Relaxed surfaces of Au4Ga3Sb3 (P3m1)

Miller indices refer to the conventional cell with roughly a = 4.5 Å, c = 13.1 Å. A slab's termination, or an adsorbate's site, needn't be the most stable one. Unless it was free, the lattice is the bulk crystal's, which may come from another functional.

A (0001) slab (4 Au, 3 Ga and 3 Sb atoms), relaxed in r2SCAN with the first 4 atoms held:
10
Lattice="4.4056 0 0 -2.2028 3.8153 0 0 0 25.5795" pbc="T T F"
Au 0 0 11.224
Ga 0 2.544 12.033
Ga 0 0 13.806
Au 0 2.544 14.619
Sb 0 2.544 7.118
Au 0 0 8.225
Sb 2.203 1.272 9.592
Sb 2.203 1.272 16.056
Au 0 2.544 17.686
Ga 0 0 18.359

A (10-10) slab (12 Au, 9 Ga and 9 Sb atoms), relaxed in r2SCAN with the first 12 atoms held:
30
Lattice="4.4056 0 0 0 13.1602 0 0 0 25.726" pbc="T T F"
Sb 2.203 1.654 10.955
Sb 2.203 7.798 10.955
Au 0 0.015 12.227
Au 0 3.015 12.227
Ga 0 5.597 12.227
Ga 0 10.23 12.227
Ga 2.203 3.824 13.499
Au 2.203 6.41 13.499
Au 2.203 9.35 13.499
Sb 2.203 12.091 13.499
Sb 0 1.654 14.771
Sb 0 7.798 14.771
Sb 0 1.511 7.271
Au 2.203 0.033 8.383
Ga 2.203 10.043 8.397
Au 2.203 3.003 8.477
Ga 2.203 5.592 8.59
Ga 0 3.825 9.586
Sb 0 12.135 9.564
Au 0 6.433 9.711
Au 0 9.353 9.737
Au 2.203 2.969 16.006
Ga 2.203 10.36 16.069
Au 2.203 13.096 16.099
Ga 2.203 5.599 16.153
Ga 0 3.869 17.085
Au 0 9.491 17.137
Au 0 6.467 17.247
Sb 0 12.193 17.496
Sb 2.203 7.912 18.328

A (01-12) slab (32 Au, 24 Ga and 24 Sb atoms), relaxed in r2SCAN with the first 32 atoms held:
80
Lattice="8.8111 0 0 0 15.2124 0 0 0 27.4825" pbc="T T F"
Au 2.203 10.011 11.633
Au 6.608 10.011 11.633
Sb 2.203 4.62 11.819
Sb 6.608 4.62 11.819
Ga 2.203 14.592 11.918
Ga 6.608 14.592 11.918
Sb 0 11.849 12.038
Sb 4.406 11.849 12.038
Sb 0 1.627 12.084
Sb 4.406 1.627 12.084
Au 0 6.436 12.236
Au 4.406 6.436 12.236
Ga 2.203 7.774 12.931
Ga 6.608 7.774 12.931
Au 0 14.468 13.459
Au 4.406 14.468 13.459
Au 0 3.84 13.741
Au 4.406 3.84 13.741
Ga 2.203 10.583 14.242
Ga 6.608 10.583 14.242
Au 0 11.925 14.934
Au 4.406 11.925 14.934
Sb 0 6.534 15.119
Sb 4.406 6.534 15.119
Ga 0 1.293 15.218
Ga 4.406 1.293 15.218
Sb 2.203 13.763 15.338
Sb 6.608 13.763 15.338
Sb 2.203 3.541 15.385
Sb 6.608 3.541 15.385
Au 2.203 8.349 15.537
Au 6.608 8.349 15.537
Ga 2.192 6.671 8.061
Ga 6.619 6.671 8.061
Au 0 14.982 8.067
Ga 4.406 12.324 8.361
Sb 0 2.542 8.497
Sb 4.406 2.639 8.517
Au 0 8.043 8.593
Au 4.406 7.977 8.599
Sb 2.624 14.732 8.597
Sb 6.187 14.732 8.597
Sb 2.23 9.739 8.763
Sb 6.581 9.739 8.763
Ga 0 12.575 8.884
Au 2.168 4.262 9.031
Au 6.643 4.262 9.031
Ga 0 5.639 9.632
Ga 4.406 5.57 9.62
Au 2.267 12.54 10.233
Au 6.544 12.54 10.233
Au 2.204 1.635 10.384
Au 6.607 1.635 10.384
Ga 0 8.725 11.107
Ga 4.406 8.719 11.1
Ga 0 9.646 16.048
Ga 4.406 9.652 16.169
Au 2.056 1.113 16.723
Au 6.756 1.113 16.723
Au 2.133 5.724 17.074
Au 6.678 5.724 17.074
Ga 4.406 12.591 17.499
Ga 0 12.538 17.564
Au 4.406 1.758 18.12
Au 2.188 13.841 18.223
Au 6.623 13.841 18.223
Ga 2.4 3.275 18.547
Ga 6.412 3.275 18.547
Sb 1.929 8.119 18.544
Sb 6.882 8.119 18.544
Au 0 10.16 18.625
Sb 0 0.408 18.711
Au 4.406 10.343 18.675
Sb 4.406 5.11 18.894
Au 0 3.099 19.14
Sb 0 5.817 19.073
Ga 2.159 11.467 19.276
Ga 6.652 11.467 19.276
Au 4.406 7.735 19.428
Sb 4.406 14.764 19.572

A (01-13) slab (32 Au, 24 Ga and 24 Sb atoms), relaxed in r2SCAN with the first 28 atoms held:
80
Lattice="8.8111 0 0 -2.2028 17.4414 0 0 0 25.7953" pbc="T T F"
Au 2.203 5.671 10.868
Au 6.608 5.671 10.868
Sb 0 7.553 10.917
Sb 4.406 7.553 10.917
Au 0 14.949 11.227
Au 4.406 14.949 11.227
Au 0 10.393 11.818
Au 4.406 10.393 11.818
Sb 2.203 0.413 12.07
Sb 6.608 0.413 12.07
Au 0 2.275 12.137
Au 4.406 2.275 12.137
Ga 2.203 3.72 12.565
Ga 6.608 3.72 12.565
Sb 2.203 14.966 12.898
Sb 6.608 14.966 12.898
Ga 0 12.727 13.159
Ga 4.406 12.727 13.159
Ga 2.203 6.727 13.321
Ga 6.608 6.727 13.321
Au 0 8.175 13.747
Au 4.406 8.175 13.747
Sb 2.203 10.057 13.796
Sb 6.608 10.057 13.796
Au 0 0.011 14.106
Au 4.406 0.011 14.106
Au 2.203 12.897 14.696
Au 6.608 12.897 14.696
Sb 2.248 9.359 6.546
Ga 4.495 8.31 7.701
Ga -0.055 8.56 7.753
Ga 2.764 1.877 8.039
Ga 7.188 1.905 8.048
Sb 2.743 4.948 8.095
Sb 7.106 5.014 8.118
Au 0.558 3.289 8.25
Au 4.984 3.24 8.317
Au 2.441 11.283 8.35
Au 2.193 7.745 8.936
Au 6.64 8.026 8.932
Sb -1.517 15.387 8.91
Sb 2.909 15.491 8.866
Au 6.828 12.593 9.202
Au 5.139 17.049 9.252
Au 0.676 17.071 9.312
Ga 5.043 0.978 9.665
Ga 0.587 1.079 9.713
Sb 4.3 12.497 9.922
Sb 0.521 12.479 9.991
Ga 6.633 10.265 10.274
Ga 2.209 9.873 10.505
Ga -0.006 4.307 10.593
Ga 4.406 4.316 10.631
Sb 0.022 2.993 14.844
Au 2.274 4.725 15
Au 6.584 4.742 14.955
Ga 0.029 6.095 15.29
Ga 4.411 6.115 15.265
Sb 4.437 2.73 15.357
Ga 2.004 15.278 15.833
Ga 6.402 15.301 15.824
Sb 2.169 0.08 15.886
Sb 6.61 0.217 15.932
Ga 3.811 9.33 16.167
Ga -0.661 9.386 16.201
Au 1.5 10.813 16.563
Au 5.854 10.804 16.67
Au -0.216 15.011 16.941
Au 2.162 2.546 16.984
Au 4.199 15.124 16.954
Au 6.796 2.752 17.08
Sb -0.693 12.373 17.073
Sb 3.712 12.471 17.077
Au 3.812 7.143 17.587
Au -0.596 7.176 17.58
Sb 6.093 5.435 17.729
Ga 1.606 8.517 17.744
Sb 1.568 5.231 17.893
Ga 6.008 8.584 18.091
Sb 0.124 2.856 18.716
